Relaxed structures from a DFT study of interstitial O in a stack of monoclinic HfO2(010) between TiN(001) electrodes with 3.7 more O per nm²

They can include metastable forms and reference structures, such as a clean host or a free molecule. Learned potentials proposed many of the starting structures, and made any amorphous part.

A periodic cell (Hf56N60O121Ti60), relaxed in r2SCAN:
297
Lattice="10.59 0 0 3.6134 10.0883 0 -0.6001 1.0899 30.2853" pbc="T T T"
N 8.744 0.356 -0.002
N 11.126 2.065 0.037
N 2.925 3.778 0.01
N 3.514 7.978 0.043
N 5.912 9.672 0.046
N 4.663 1.215 0.066
N 7.012 2.902 0.08
N 9.39 4.549 0.089
N 5.3 5.448 0.127
N 11.783 6.221 0.051
N 7.655 7.097 0.076
N 10.005 8.764 0.12
Ti 8.753 0.352 2.131
N 6.71 0.794 2.103
Ti 4.673 1.207 2.149
N 2.6 1.649 2.098
Ti 11.123 2.064 2.083
N 9.062 2.472 2.074
N 4.978 3.321 2.08
Ti 2.913 3.759 2.099
N 11.449 4.163 2.116
N 7.34 5.005 2.13
N 3.236 5.877 2.079
N 9.703 6.669 2.103
N 5.6 7.548 2.089
Ti 3.531 7.97 2.14
N 12.056 8.352 2.09
N 7.963 9.203 2.123
Ti 5.895 9.631 2.132
N 3.834 10.037 2.059
Ti 7.02 2.914 2.152
Ti 9.378 4.564 2.154
Ti 5.308 5.455 2.171
Ti 11.77 6.264 2.151
Ti 7.651 7.111 2.174
Ti 10.002 8.766 2.171
N 10.964 1.913 4.034
N 3.083 3.904 4.037
Ti 2.59 1.621 4.204
Ti 9.072 2.473 4.217
Ti 4.976 3.313 4.22
Ti 11.461 4.175 4.249
Ti 5.601 7.552 4.207
N 3.536 7.959 4.244
Ti 12.058 8.366 4.218
N 5.904 9.652 4.249
N 8.748 0.367 4.251
Ti 6.705 0.797 4.263
N 4.63 1.228 4.264
N 7.025 2.897 4.255
N 9.417 4.567 4.265
Ti 7.343 4.987 4.298
N 5.302 5.442 4.255
Ti 3.236 5.89 4.264
N 11.755 6.245 4.259
Ti 9.703 6.667 4.254
N 7.648 7.102 4.258
N 10.012 8.784 4.268
Ti 7.957 9.222 4.288
Ti 3.832 10.029 4.261
O 1.739 2.889 5.355
Ti 5.303 5.443 6.345
Ti 7.638 7.088 6.343
Ti 8.757 0.358 6.38
N 6.715 0.793 6.427
Ti 4.669 1.215 6.387
N 9.103 2.471 6.436
Ti 7.029 2.885 6.375
N 4.95 3.326 6.399
Ti 2.954 3.83 6.427
Ti 9.384 4.58 6.387
N 7.338 4.983 6.434
N 3.225 5.866 6.418
Ti 11.74 6.333 6.382
N 9.688 6.691 6.424
N 5.594 7.516 6.392
Ti 3.533 7.962 6.364
N 12.065 8.383 6.418
Ti 10.018 8.785 6.367
N 7.973 9.193 6.428
Ti 5.918 9.573 6.387
N 3.847 10.06 6.425
Ti 11.097 2.019 6.471
N 2.707 1.421 6.631
N 11.354 4.384 6.623
N 2.928 3.788 8.41
N 7.632 7.085 8.394
N 3.545 7.974 8.43
N 8.772 0.371 8.453
N 4.682 1.207 8.482
N 0.559 2.065 8.487
N 7.026 2.863 8.456
N 9.385 4.564 8.514
N 5.277 5.426 8.457
N 11.722 6.351 8.508
N 10.008 8.771 8.49
N 5.92 9.574 8.495
Ti 6.752 0.853 8.581
Ti 2.608 1.546 8.582
Ti 11.469 4.303 8.613
Ti 7.301 4.898 8.581
Ti 3.267 5.97 8.574
Ti 9.627 6.642 8.589
Ti 7.992 9.233 8.57
Ti 3.824 9.949 8.592
Ti 9.166 2.491 8.706
Ti 4.869 3.344 8.663
Ti 5.717 7.5 8.686
Ti 11.955 8.364 8.755
O 4.784 3.273 10.466
O 7.286 4.5 10.51
O 3.222 6.387 10.488
O 9.247 6.648 10.487
O 5.817 7.546 10.495
O 8.178 9.328 10.543
O 7.007 0.944 10.584
O 2.353 1.489 10.592
O 9.436 2.261 10.602
O 1.257 4.266 10.569
O 11.71 8.565 10.639
O 3.597 9.828 10.571
Hf 0.769 2.492 11.46
Hf 6.383 2.735 11.452
Hf 4.212 8.032 11.498
Hf 9.772 8.354 11.481
Hf 12.417 10.47 11.652
Hf 7.104 10.476 11.905
Hf 2.553 5.262 12.014
Hf 8.059 5.623 11.981
O 5.058 1.504 12.564
O 10.267 1.434 12.81
O 4.11 6.543 12.838
O 5.638 9.165 12.792
O 9.527 6.818 12.873
O 7.662 1.713 13.015
O 1.13 3.93 13.025
O 6.516 4.101 12.99
O 9.085 4.287 13.037
O 2.965 9.047 12.983
O 10.975 9.276 12.955
O 3.751 4.088 13.11
O 8.333 9.155 13.077
O 2.311 1.58 13.167
O 12.138 6.516 13.191
O 6.836 6.605 13.198
Hf 5.232 5.389 14.028
Hf 10.542 5.443 14.04
Hf 4.404 10.409 14.05
Hf 9.717 10.522 14.041
Hf 2.563 3.151 14.526
Hf 7.91 3.225 14.461
Hf 7.055 8.185 14.474
Hf 12.323 8.208 14.459
O 6.227 2.119 15.168
O 5.385 7.109 15.21
O 0.923 2.016 15.263
O 10.706 7.117 15.253
O 3.17 9.553 15.52
O 5.848 9.575 15.527
O 8.499 9.599 15.543
O 11.127 9.613 15.549
O 1.371 4.543 15.579
O 4.037 4.529 15.579
O 9.334 4.535 15.551
O 6.689 4.561 15.585
O 3.589 2.037 15.866
O 8.843 2.063 15.859
O 2.721 7.098 15.862
O 8.024 7.117 15.875
Hf 10.534 3.137 16.622
Hf 5.255 3.155 16.628
Hf 4.4 8.169 16.611
Hf 9.706 8.206 16.62
Hf 7.109 10.452 17.045
Hf 2.643 5.417 17.056
Hf 7.945 5.422 17.065
Hf 12.389 10.468 17.053
O 5.189 1.439 17.758
O 10.457 1.441 17.775
O 4.336 6.485 17.77
O 9.632 6.494 17.77
O 1.211 4.027 18.097
O 6.509 4.033 18.105
O 5.668 9.073 18.072
O 10.965 9.084 18.086
O 3.86 4.02 18.167
O 9.149 4.029 18.168
O 3.015 9.068 18.151
O 8.314 9.07 18.16
O 2.54 1.44 18.486
O 7.83 1.452 18.493
O 6.988 6.489 18.494
O 12.286 6.486 18.496
Hf 5.286 5.412 19.208
Hf 10.581 5.416 19.203
Hf 4.448 10.453 19.193
Hf 9.745 10.465 19.206
Hf 2.585 3.148 19.631
Hf 7.882 3.159 19.644
Hf 7.043 8.201 19.629
Hf 12.339 8.197 19.634
O 0.887 2.073 20.342
O 6.177 2.084 20.35
O 5.342 7.123 20.341
O 10.634 7.128 20.339
O 1.365 4.529 20.749
O 4.016 4.542 20.674
O 9.315 4.545 20.683
O 3.18 9.583 20.666
O 5.821 9.579 20.73
O 8.47 9.592 20.668
O 11.119 9.586 20.74
O 6.662 4.54 20.762
O 3.529 2.084 21.077
O 8.85 2.083 21.059
O 2.698 7.117 21.064
O 7.994 7.128 21.064
Hf 10.531 3.146 21.784
Hf 5.221 3.16 21.791
Hf 4.384 8.189 21.772
Hf 9.685 8.196 21.781
Hf 2.625 5.405 22.218
Hf 7.928 5.444 22.225
Hf 7.074 10.458 22.209
Hf 12.385 10.477 22.215
O -0.128 1.462 22.976
O 5.126 1.487 22.972
O 4.307 6.494 22.962
O 9.608 6.515 22.971
O 1.203 4.001 23.285
O 3.832 4.011 23.293
O 6.483 4.037 23.305
O 9.16 4.061 23.315
O 2.995 9.077 23.282
O 5.64 9.052 23.25
O 8.292 9.083 23.255
O 10.958 9.071 23.26
O 7.791 1.512 23.57
O 1.621 6.498 23.578
O 6.945 6.503 23.626
O 2.487 1.407 23.664
Hf 9.769 10.464 24.313
Hf 5.277 5.422 24.365
Hf 10.597 5.406 24.374
Hf 4.419 10.387 24.372
Hf 2.612 3.088 24.798
Hf 7.925 3.205 24.788
Hf 7.098 8.224 24.809
Hf 12.374 8.169 24.797
O 5.492 7.007 25.634
O 10.773 7.103 25.638
O 6.411 1.943 25.677
O 8.58 9.526 25.721
O 1.051 1.814 25.816
O 3.993 4.454 25.762
O 3.246 9.32 25.79
O 5.814 9.516 25.846
O 11.204 9.688 25.823
O 1.351 4.341 25.88
O 9.363 4.564 25.85
O 9.039 2.084 26.018
O 6.689 4.449 26.035
O 2.788 6.784 25.967
O 8.216 7.071 26.003
O 3.653 2.014 26.271
Hf 4.261 7.98 26.845
Hf 9.78 8.363 26.819
Hf 5.222 3.128 26.924
Hf 10.498 3.143 27.174
Hf 8.134 5.584 27.345
Hf 7.959 1.048 27.399
Hf 2.541 5.243 27.372
Hf 5.92 10.873 27.393
O 9.914 1.256 28.205
O 1.739 2.632 28.224
O 8.693 3.742 28.237
O 11.165 5.067 28.182
O 6.327 2.01 28.26
O 4.167 4.29 28.288
O 6.523 6.037 28.346
O 3.066 6.971 28.338
O 9.107 7.246 28.345
O 5.032 9.096 28.317
O 11.086 9.355 28.277
O 7.53 10.327 28.35
Ti 10.929 5.279 30.067
Ti 3.149 11.123 30.117
Ti 1.977 2.671 30.213
Ti 8.491 3.63 30.215
Ti 4.362 4.371 30.241
Ti 6.63 6.123 30.155
Ti 2.687 7.001 30.219
Ti 9.069 7.677 30.249
Ti 5.029 8.706 30.246
Ti 11.409 9.386 30.232
Ti 7.461 10.281 30.156
Ti 6.134 1.915 30.251

A periodic cell (Hf56N60O121Ti60), relaxed in r2SCAN:
297
Lattice="10.59 0 0 3.6134 10.0883 0 -0.6001 1.0899 30.2853" pbc="T T T"
N 8.718 0.349 0
N 2.891 3.765 0.029
N 3.484 7.975 0.046
N 4.638 1.216 0.082
N 11.113 2.063 0.057
N 6.977 2.897 0.053
N 9.346 4.552 0.063
N 5.265 5.447 0.128
N 11.757 6.223 0.058
N 7.621 7.098 0.065
N 9.978 8.764 0.111
N 5.874 9.674 0.059
Ti 8.736 0.371 2.12
N 6.677 0.796 2.092
N 2.568 1.648 2.088
Ti 11.096 2.069 2.122
N 9.045 2.472 2.067
Ti 6.995 2.911 2.138
N 4.927 3.32 2.091
Ti 2.862 3.753 2.14
N 11.415 4.157 2.09
Ti 9.359 4.556 2.133
N 7.3 5.001 2.116
N 3.197 5.853 2.096
N 9.672 6.664 2.098
N 5.559 7.547 2.077
Ti 3.499 7.963 2.149
N 12.032 8.348 2.08
N 7.926 9.206 2.115
Ti 5.868 9.649 2.139
N 3.81 10.049 2.074
Ti 4.633 1.198 2.151
Ti 5.252 5.441 2.162
Ti 11.729 6.229 2.164
Ti 7.612 7.105 2.164
Ti 9.975 8.774 2.161
Ti 9.042 2.469 4.13
N 8.732 0.369 4.225
N 4.617 1.225 4.231
Ti 2.553 1.657 4.245
Ti 4.926 3.326 4.192
N 2.868 3.75 4.239
N 5.247 5.426 4.244
N 11.721 6.256 4.249
Ti 9.659 6.673 4.212
N 7.613 7.101 4.237
Ti 5.563 7.528 4.2
N 3.501 7.949 4.225
Ti 12.025 8.358 4.203
N 9.978 8.78 4.245
N 5.869 9.631 4.222
Ti 6.686 0.805 4.254
N 11.091 2.062 4.25
N 6.986 2.901 4.25
Ti 11.392 4.152 4.267
N 9.354 4.572 4.295
Ti 7.309 4.982 4.264
Ti 3.194 5.844 4.253
Ti 7.93 9.212 4.263
Ti 3.803 10.062 4.255
O 9.042 2.38 6.178
Ti 8.742 0.277 6.317
Ti 4.564 1.236 6.316
N 4.91 3.33 6.339
Ti 2.883 3.758 6.342
Ti 5.252 5.43 6.323
Ti 11.732 6.31 6.324
Ti 7.604 7.11 6.301
Ti 3.51 7.957 6.298
Ti 9.984 8.779 6.325
Ti 5.866 9.614 6.305
N 6.679 0.812 6.388
N 2.54 1.647 6.398
Ti 0.554 2.048 6.365
Ti 6.876 2.912 6.367
N 11.393 4.168 6.432
Ti 9.348 4.638 6.438
N 7.287 5.005 6.386
N 3.192 5.861 6.392
N 9.666 6.699 6.378
N 5.563 7.53 6.358
N 12.04 8.365 6.384
N 7.927 9.219 6.391
N 3.817 10.046 6.385
N 8.87 3.827 8.205
N 8.757 0.336 8.377
N 4.585 1.223 8.438
N 6.762 2.84 8.358
N 2.894 3.758 8.385
N 5.26 5.421 8.435
N 7.611 7.108 8.354
N 3.533 7.962 8.389
N 9.981 8.822 8.438
N 5.884 9.621 8.425
Ti 6.609 0.855 8.466
Ti 2.545 1.577 8.528
N 0.487 2.025 8.486
Ti 3.269 5.983 8.536
N 11.763 6.346 8.472
Ti 7.919 9.248 8.514
Ti 3.857 9.899 8.513
N 9.624 4.842 8.6
Ti 7.262 4.936 8.568
Ti 9.604 6.79 8.554
Ti 5.665 7.526 8.614
Ti 4.828 3.326 8.677
Ti 11.611 4.377 8.673
Ti 11.961 8.371 8.746
Ti 9.227 2.108 9.009
O 5.824 7.605 10.432
O 7.178 1.087 10.501
O 4.769 3.295 10.487
O 7.361 4.456 10.479
O 3.229 6.422 10.485
O 9.176 6.72 10.491
O 8.213 9.386 10.513
O 2.369 1.473 10.559
O 1.321 4.252 10.595
O 11.65 8.591 10.618
O 3.554 9.778 10.551
O 9.557 2.26 10.796
Hf 6.384 2.739 11.445
Hf 4.246 8.04 11.484
Hf 9.755 8.355 11.497
Hf 0.885 2.488 11.585
Hf 12.45 10.443 11.742
Hf 7.129 10.466 11.878
Hf 2.618 5.285 12.026
Hf 8.099 5.604 11.976
O 5.095 1.479 12.547
O 4.172 6.531 12.821
O 5.676 9.176 12.795
O 10.313 1.402 12.887
O 9.571 6.794 12.874
O 7.685 1.706 13.032
O 6.567 4.109 12.978
O 9.133 4.276 13.048
O 3.002 9.019 13.008
O 11.004 9.276 12.969
O 2.328 1.612 13.138
O 1.189 3.954 13.063
O 3.8 4.084 13.126
O 8.359 9.144 13.069
O 12.187 6.517 13.213
O 6.88 6.604 13.188
Hf 5.278 5.383 14.033
Hf 10.577 5.444 14.056
Hf 4.457 10.385 14.092
Hf 9.745 10.521 14.055
Hf 7.951 3.22 14.465
Hf 7.095 8.174 14.479
Hf 12.357 8.198 14.485
Hf 2.611 3.163 14.552
O 6.26 2.12 15.172
O 5.416 7.108 15.208
O 0.985 2.005 15.289
O 10.736 7.115 15.268
O 3.208 9.543 15.541
O 5.894 9.562 15.543
O 8.532 9.59 15.544
O 1.41 4.538 15.603
O 4.074 4.527 15.592
O 9.373 4.529 15.563
O 6.727 4.557 15.586
O 11.159 9.612 15.562
O 3.637 2.024 15.863
O 8.882 2.056 15.863
O 2.753 7.09 15.881
O 8.056 7.108 15.88
Hf 10.57 3.129 16.635
Hf 5.291 3.151 16.638
Hf 4.435 8.156 16.631
Hf 9.734 8.204 16.635
Hf 2.672 5.411 17.081
Hf 7.977 5.416 17.077
Hf 7.14 10.449 17.062
Hf 12.418 10.465 17.069
O 5.22 1.434 17.765
O 10.483 1.436 17.789
O 4.368 6.476 17.783
O 9.66 6.49 17.781
O 1.237 4.022 18.113
O 6.539 4.03 18.11
O 5.695 9.069 18.083
O 10.992 9.081 18.098
O 3.889 4.011 18.177
O 9.178 4.023 18.178
O 3.042 9.06 18.163
O 8.34 9.065 18.167
O 2.565 1.437 18.491
O 7.855 1.449 18.502
O 1.722 6.482 18.51
O 7.015 6.485 18.502
Hf 5.315 5.402 19.225
Hf 10.605 5.411 19.22
Hf 4.473 10.447 19.209
Hf 9.77 10.46 19.222
Hf 2.608 3.143 19.645
Hf 7.066 8.195 19.641
Hf 12.361 8.195 19.65
Hf 7.907 3.156 19.656
O 5.363 7.118 20.349
O 10.654 7.125 20.35
O 0.91 2.067 20.354
O 6.199 2.081 20.358
O 4.035 4.536 20.683
O 9.335 4.54 20.692
O 3.2 9.578 20.676
O 5.841 9.573 20.738
O 8.489 9.587 20.675
O 11.138 9.583 20.749
O 1.384 4.524 20.759
O 6.682 4.535 20.768
O 3.549 2.075 21.084
O 8.869 2.077 21.067
O 2.717 7.111 21.073
O 8.012 7.122 21.073
Hf 10.547 3.14 21.797
Hf 5.236 3.154 21.803
Hf 4.4 8.182 21.785
Hf 9.701 8.192 21.795
Hf 2.638 5.402 22.234
Hf 7.942 5.441 22.24
Hf 7.088 10.453 22.225
Hf 12.398 10.476 22.232
O -0.116 1.457 22.985
O 5.138 1.482 22.981
O 4.319 6.487 22.97
O 9.619 6.51 22.98
O 1.213 3.998 23.294
O 3.843 4.003 23.299
O 6.495 4.034 23.308
O 9.171 4.055 23.324
O 5.653 9.048 23.258
O 3.006 9.071 23.29
O 8.304 9.077 23.265
O 10.969 9.07 23.269
O 7.799 1.512 23.578
O 1.629 6.494 23.585
O 6.955 6.499 23.634
O 2.497 1.404 23.671
Hf 9.78 10.463 24.328
Hf 5.287 5.413 24.38
Hf 10.602 5.4 24.389
Hf 4.43 10.379 24.384
Hf 2.613 3.086 24.809
Hf 7.927 3.208 24.803
Hf 7.105 8.217 24.824
Hf 12.379 8.165 24.806
O 5.489 7.008 25.634
O 10.774 7.101 25.641
O 6.413 1.945 25.689
O 8.584 9.525 25.729
O 1.051 1.812 25.818
O 3.987 4.457 25.763
O 3.255 9.309 25.798
O 11.211 9.688 25.831
O 1.343 4.338 25.885
O 9.355 4.566 25.858
O 5.821 9.514 25.854
O 9.041 2.076 26.019
O 6.68 4.452 26.035
O 2.782 6.778 25.977
O 8.216 7.064 26.017
O 3.648 2.018 26.282
Hf 9.781 8.36 26.824
Hf 5.211 3.143 26.935
Hf 4.255 7.962 26.857
Hf 10.48 3.147 27.188
Hf 7.952 1.062 27.41
Hf 2.515 5.239 27.391
Hf 8.144 5.584 27.385
Hf 5.901 10.879 27.396
O 9.907 1.254 28.216
O 1.721 2.636 28.231
O 8.676 3.718 28.231
O 11.138 5.064 28.192
O 6.301 2.002 28.262
O 4.137 4.287 28.295
O 6.504 6.042 28.335
O 3.035 6.968 28.349
O 9.1 7.259 28.349
O 5.008 9.1 28.322
O 11.079 9.362 28.28
O 7.504 10.338 28.358
Ti 10.909 5.267 30.099
Ti 3.133 11.121 30.125
Ti 6.11 1.926 30.236
Ti 1.928 2.69 30.221
Ti 6.599 6.111 30.153
Ti 2.649 6.997 30.234
Ti 4.998 8.698 30.236
Ti 11.382 9.378 30.225
Ti 7.438 10.278 30.162
Ti 8.465 3.628 30.259
Ti 4.325 4.368 30.267
Ti 9.033 7.667 30.262

A periodic cell (Hf56N60O121Ti60), relaxed in r2SCAN:
297
Lattice="10.59 0 0 3.6134 10.0883 0 -0.6001 1.0899 30.2853" pbc="T T T"
N 5.975 9.62 0.032
N 4.673 1.206 0.106
N 11.143 2.091 0.13
N 7.02 2.889 0.104
N 2.923 3.735 0.066
N 9.39 4.554 0.124
N 11.788 6.201 0.073
N 7.668 7.076 0.09
N 10.016 8.748 0.14
N 5.308 5.406 0.162
N 3.858 9.675 1.562
Ti 8.822 0.358 2.013
N 6.774 0.781 2.138
N 2.59 1.642 2.131
N 9.084 2.5 2.136
N 4.974 3.3 2.132
N 3.239 5.816 2.123
N 9.71 6.679 2.138
N 5.608 7.511 2.115
N 12.085 8.365 2.12
Ti 4.678 1.183 2.189
Ti 11.145 2.263 2.162
Ti 7.032 2.881 2.198
Ti 2.937 3.771 2.184
N 11.464 4.221 2.156
Ti 9.381 4.581 2.191
N 7.345 4.993 2.169
Ti 5.311 5.42 2.212
Ti 11.758 6.245 2.187
Ti 7.657 7.12 2.21
Ti 3.537 7.807 2.171
Ti 10.03 8.792 2.2
N 7.941 9.21 2.16
Ti 5.869 9.625 2.162
N 0.174 0.381 2.64
Ti 6.662 0.822 4.31
N 4.657 1.226 4.293
Ti 2.62 1.66 4.29
Ti 9.104 2.573 4.284
N 7.042 2.896 4.302
Ti 4.991 3.314 4.268
N 2.931 3.759 4.29
N 9.402 4.599 4.304
Ti 7.343 4.987 4.334
N 5.297 5.425 4.299
Ti 3.247 5.859 4.324
N 11.773 6.284 4.298
Ti 9.702 6.665 4.286
N 7.652 7.106 4.29
Ti 5.591 7.551 4.253
N 3.548 7.981 4.278
Ti 12.088 8.308 4.26
N 10.038 8.797 4.3
Ti 7.958 9.217 4.323
N 5.922 9.637 4.31
O 8.752 0.406 4.365
N 11.146 2.124 4.365
Ti 11.468 4.213 4.353
Ti 3.935 10.041 4.534
Ti 4.669 1.245 6.397
Ti 7.04 2.885 6.404
N 4.981 3.332 6.423
Ti 2.931 3.76 6.385
Ti 9.41 4.578 6.408
Ti 5.29 5.433 6.381
Ti 11.775 6.316 6.401
N 9.709 6.688 6.446
Ti 7.648 7.107 6.373
N 5.611 7.535 6.429
Ti 3.555 7.991 6.421
N 12.082 8.392 6.449
Ti 10.047 8.79 6.396
Ti 5.919 9.628 6.434
Ti 8.783 0.382 6.527
N 6.73 0.799 6.456
N 2.615 1.661 6.466
Ti 0.545 2.081 6.457
N 9.097 2.482 6.473
N 11.467 4.196 6.469
N 7.347 4.993 6.458
N 3.237 5.874 6.451
N 7.981 9.217 6.451
N 3.86 10.076 6.556
N 2.935 3.78 8.438
N 7.644 7.094 8.412
N 8.769 0.383 8.516
N 4.657 1.235 8.472
N 7.031 2.869 8.493
N 9.418 4.566 8.505
N 5.29 5.437 8.473
N 11.743 6.321 8.489
N 3.562 7.979 8.497
N 10.02 8.772 8.518
N 5.942 9.632 8.512
Ti 6.747 0.85 8.61
Ti 2.593 1.621 8.607
N 0.578 2.116 8.587
Ti 11.519 4.24 8.617
Ti 7.311 4.925 8.598
Ti 3.279 5.961 8.59
Ti 9.654 6.64 8.597
Ti 7.98 9.253 8.578
Ti 3.855 10.002 8.595
Ti 9.167 2.524 8.724
Ti 4.876 3.349 8.68
Ti 5.715 7.514 8.698
Ti 11.988 8.356 8.764
O 4.814 3.288 10.479
O 7.301 4.53 10.512
O 3.222 6.359 10.491
O 9.272 6.659 10.485
O 5.814 7.569 10.505
O 8.177 9.335 10.54
O 6.979 0.897 10.609
O 2.405 1.541 10.584
O 9.366 2.289 10.632
O 1.231 4.272 10.558
O 3.639 9.905 10.628
O 11.761 8.552 10.652
Hf 0.739 2.474 11.413
Hf 6.42 2.738 11.444
Hf 4.185 8.045 11.475
Hf 9.793 8.379 11.46
Hf 12.424 10.474 11.662
Hf 7.109 10.484 11.909
Hf 2.545 5.254 12.019
Hf 8.069 5.649 11.984
O 5.066 1.514 12.557
O 10.266 1.458 12.818
O 4.109 6.553 12.825
O 5.637 9.164 12.797
O 9.542 6.836 12.861
O 7.663 1.717 13.022
O 1.122 3.923 13.004
O 6.512 4.104 12.984
O 9.077 4.304 13.04
O 2.964 9.055 12.989
O 10.978 9.279 12.956
O 3.748 4.091 13.112
O 8.335 9.163 13.072
O 2.315 1.574 13.169
O 12.143 6.514 13.199
O 6.838 6.611 13.202
Hf 5.226 5.399 14.018
Hf 10.542 5.447 14.034
Hf 4.401 10.414 14.042
Hf 9.714 10.531 14.035
Hf 2.554 3.151 14.516
Hf 7.904 3.236 14.459
Hf 7.044 8.199 14.466
Hf 12.317 8.214 14.459
O 6.223 2.125 15.168
O 5.377 7.116 15.205
O 0.919 2.018 15.264
O 10.699 7.12 15.252
O 9.328 4.543 15.549
O 3.162 9.56 15.519
O 5.838 9.581 15.53
O 8.49 9.61 15.539
O 11.119 9.618 15.548
O 1.364 4.547 15.57
O 4.03 4.538 15.575
O 6.681 4.569 15.581
O 3.582 2.046 15.863
O 8.836 2.07 15.856
O 2.713 7.105 15.862
O 8.014 7.127 15.871
Hf 10.527 3.141 16.614
Hf 5.247 3.163 16.62
Hf 4.393 8.175 16.605
Hf 9.696 8.213 16.611
Hf 2.636 5.422 17.048
Hf 7.1 10.46 17.04
Hf 12.381 10.474 17.047
Hf 7.937 5.431 17.058
O 5.178 1.448 17.756
O 10.446 1.449 17.773
O 4.327 6.491 17.767
O 9.622 6.503 17.767
O 1.202 4.032 18.09
O 6.499 4.04 18.101
O 3.005 9.074 18.148
O 5.658 9.079 18.071
O 10.955 9.09 18.083
O 3.851 4.027 18.165
O 9.14 4.037 18.164
O 8.304 9.078 18.157
O 2.529 1.445 18.481
O 7.818 1.458 18.488
O 6.978 6.496 18.491
O 12.276 6.491 18.491
Hf 5.276 5.418 19.201
Hf 10.571 5.421 19.194
Hf 4.436 10.459 19.186
Hf 9.734 10.471 19.198
Hf 2.574 3.153 19.623
Hf 7.871 3.166 19.636
Hf 7.03 8.208 19.621
Hf 12.328 8.203 19.626
O 0.877 2.078 20.338
O 6.167 2.089 20.348
O 5.33 7.129 20.337
O 10.622 7.132 20.333
O 1.353 4.534 20.742
O 4.005 4.547 20.672
O 9.303 4.552 20.678
O 3.168 9.59 20.661
O 5.808 9.585 20.727
O 8.458 9.599 20.664
O 11.107 9.591 20.733
O 6.651 4.545 20.757
O 3.517 2.089 21.072
O 8.839 2.089 21.052
O 2.686 7.122 21.059
O 7.98 7.136 21.059
Hf 5.208 3.164 21.783
Hf 10.518 3.15 21.775
Hf 4.37 8.197 21.765
Hf 9.674 8.201 21.77
Hf 2.612 5.411 22.209
Hf 7.915 5.452 22.215
Hf 7.061 10.461 22.203
Hf 12.37 10.484 22.207
O -0.145 1.469 22.973
O 5.105 1.496 22.975
O 4.294 6.502 22.957
O 9.595 6.521 22.964
O 5.627 9.055 23.248
O 10.942 9.076 23.249
O 1.19 4.004 23.277
O 3.818 4.02 23.292
O 6.463 4.046 23.297
O 9.145 4.068 23.305
O 2.978 9.083 23.274
O 8.279 9.088 23.252
O 7.762 1.519 23.555
O 1.609 6.501 23.571
O 6.934 6.506 23.626
O 2.472 1.411 23.655
Hf 9.75 10.462 24.303
Hf 5.261 5.432 24.356
Hf 10.583 5.412 24.365
Hf 4.404 10.393 24.369
Hf 2.599 3.089 24.786
Hf 7.906 3.216 24.768
Hf 7.084 8.228 24.808
Hf 12.359 8.173 24.786
O 5.479 7.008 25.636
O 10.757 7.104 25.631
O 6.407 1.932 25.692
O 8.563 9.529 25.719
O 1.049 1.817 25.803
O 3.983 4.463 25.764
O 9.35 4.577 25.841
O 3.227 9.328 25.782
O 5.797 9.517 25.845
O 11.181 9.682 25.802
O 1.341 4.34 25.868
O 9.018 2.099 25.98
O 6.677 4.447 26.034
O 2.776 6.797 25.958
O 8.192 7.079 26.016
O 3.646 2.025 26.269
Hf 4.25 7.992 26.836
Hf 9.759 8.354 26.82
Hf 5.215 3.142 26.93
Hf 10.485 3.142 27.143
Hf 7.906 1.048 27.345
Hf 2.556 5.242 27.344
Hf 8.121 5.574 27.347
Hf 5.947 10.879 27.394
O 9.866 1.267 28.099
O 11.212 5.06 28.192
O 6.317 2.032 28.263
O 1.682 2.577 28.254
O 8.738 3.775 28.258
O 4.143 4.259 28.308
O 3.101 6.932 28.335
O 5.032 9.095 28.315
O 11.057 9.356 28.259
O 6.52 6.003 28.373
O 9.111 7.224 28.353
O 7.555 10.332 28.36
Ti 3.2 10.918 29.921
Ti 10.963 5.274 30.06
N 8.147 1.419 30.244
Ti 6.639 6.066 30.182
Ti 2.708 6.969 30.216
Ti 5.084 8.644 30.246
N 2.927 8.949 30.237
Ti 11.38 9.357 30.225
Ti 7.467 10.295 30.169
Ti 6.158 1.933 30.253
Ti 1.943 2.661 30.279
Ti 8.538 3.628 30.268
Ti 4.346 4.345 30.276
Ti 9.05 7.656 30.267
